Relaxed structures: Li2FeTe2

The amount of W in Li2FeTe2 was varied, by putting it in place of one Fe atom in cells of 30 and 20 atoms. In each cell the atoms and the lattice relaxed.

W substituting for Fe in Li2FeTe2 (P-4m2), 16.7% W, spin-polarized, not the ground state, relaxed in PBE (GPAW):
30
Lattice="4.4021 4.407 -6.6488 -4.4021 -4.407 -6.6488 -8.8238 4.4265 0" pbc="T T T"
Te -4.491 2.23 -11.546
W -2.201 -2.203 -9.968
Li -4.489 0.074 -9.977
Fe -2.223 2.223 -10.044
Li -4.426 4.42 -9.972
Li -8.733 4.513 -9.972
Fe -6.645 2.241 -9.901
Te -2.204 0.041 -8.483
Te -6.613 0.01 -8.365
Te -6.6 4.446 -8.356
Te -2.211 4.417 -8.435
Li -4.46 -4.334 -6.65
Li -4.383 4.332 -6.678
Li -8.766 4.353 -6.65
Li -0.038 4.502 -6.678
Li -8.766 0.006 -6.623
Li -4.46 0.013 -6.623
Te -4.403 -2.179 -4.924
Te -8.823 2.199 -4.924
Te -4.333 2.196 -4.897
Te -0.016 2.202 -4.831
Te -4.405 6.631 -4.831
Fe -6.601 2.203 -3.395
Fe -2.201 -2.203 -3.323
Li -0.09 -0.086 -3.323
Li -4.398 0.007 -3.323
Fe -2.179 2.185 -3.252
Li -4.335 4.353 -3.328
Te -6.62 4.386 -1.834
Te -2.223 -0.019 -1.707

W substituting for Fe in Li2FeTe2 (P-4m2), 25% W, spin-polarized, not the ground state, relaxed in PBE (GPAW):
{"group": "I-4m2", "cell": {"a": 8.83, "c": 13.258}, "sites": [["Fe", "2d", 0, 0.5, 0.75], ["Fe", "4e", 0, 0, 0.2404], ["Li", "8g", 0.2461, 0.2461, 0], ["Li", "8h", 0.2404, 0.2596, 0.75], ["Te", "8i", 0, 0.2424, 0.3613], ["Te", "8i", 0, 0.2539, 0.8727], ["W", "2c", 0, 0.5, 0.25]]}
